Relaxed crystal structures

LiVO3 (C2/c), relaxed in r2SCAN:
{"group": "C2/c", "cell": {"a": 5.929, "b": 7.763, "c": 9.411, "beta": 111.31}, "sites": [["V", "8f", 0.5374, 0.856, 0.4141], ["Li", "8f", 0.0556, 0.8859, 0.3992], ["O", "8f", 0.2885, 0.8736, 0.2502], ["O", "8f", 0.4101, 0.8856, 0.5512], ["O", "8f", 0.899, 0.8623, 0.5582]]}

NaVO3 (C2/c), relaxed in r2SCAN:
{"group": "C2/c", "cell": {"a": 6.45, "b": 8.063, "c": 9.632, "beta": 111.4}, "sites": [["V", "8f", 0.5417, 0.8586, 0.4144], ["Na", "8f", 0.06, 0.8831, 0.3904], ["O", "8f", 0.3122, 0.8749, 0.2541], ["O", "8f", 0.421, 0.8904, 0.5481], ["O", "8f", 0.8928, 0.8493, 0.559]]}

LiVO3 (C2/c), no spin, relaxed in r2SCAN:
{"group": "C2/c", "cell": {"a": 5.558, "b": 8.471, "c": 8.968, "beta": 107.12}, "sites": [["V", "8f", 0.5381, 0.8522, 0.4206], ["Li", "4e", 0, 0.7245, 0.25], ["Li", "4e", 0, 0.0206, 0.25], ["O", "8f", 0.2779, 0.8715, 0.2549], ["O", "8f", 0.4164, 0.8999, 0.5682], ["O", "8f", 0.9064, 0.8473, 0.5643]]}

PbV2O6 (Cc), no spin, relaxed in r2SCAN:
{"group": "Cc", "cell": {"a": 7.324, "b": 7.401, "c": 9.582, "beta": 107.18}, "sites": [["V", "4a", 0.5417, 0.8049, 0.4144], ["V", "4a", 0.5025, 0.8488, 0.0938], ["Pb", "4a", 0.0133, 0.8541, 0.2498], ["O", "4a", 0.3597, 0.9097, 0.2912], ["O", "4a", 0.6679, 0.7871, 0.2613], ["O", "4a", 0.4854, 0.9112, 0.5787], ["O", "4a", 0.6159, 0.8087, 0.9702], ["O", "4a", 0.807, 0.7888, 0.5441], ["O", "4a", -0.0217, 0.9041, 0.9246]]}

SrV2O6 (Cc), no spin, relaxed in r2SCAN:
{"group": "Cc", "cell": {"a": 7.314, "b": 7.339, "c": 9.507, "beta": 111.39}, "sites": [["V", "4a", 0.5417, 0.8252, 0.4144], ["V", "4a", 0.4914, 0.8414, 0.09], ["Sr", "4a", -0.011, 0.8756, 0.2175], ["O", "4a", 0.3528, 0.9074, 0.2655], ["O", "4a", 0.6759, 0.7983, 0.2608], ["O", "4a", 0.4643, 0.9127, 0.5656], ["O", "4a", 0.6044, 0.8161, 0.9686], ["O", "4a", 0.8199, 0.836, 0.5498], ["O", "4a", 1.004, 0.8922, 0.9278]]}

SrV2O6 (Cc), relaxed in r2SCAN:
{"group": "Cc", "cell": {"a": 7.314, "b": 7.339, "c": 9.506, "beta": 111.38}, "sites": [["V", "4a", 0.5417, 0.8252, 0.4144], ["V", "4a", 0.4914, 0.8414, 0.09], ["Sr", "4a", 0.9889, 0.8757, 0.2174], ["O", "4a", 0.3528, 0.9073, 0.2655], ["O", "4a", 0.6759, 0.7982, 0.2608], ["O", "4a", 0.4644, 0.9127, 0.5657], ["O", "4a", 0.6043, 0.8161, 0.9686], ["O", "4a", 0.8199, 0.836, 0.5498], ["O", "4a", 0.004, 0.8922, 0.9278]]}
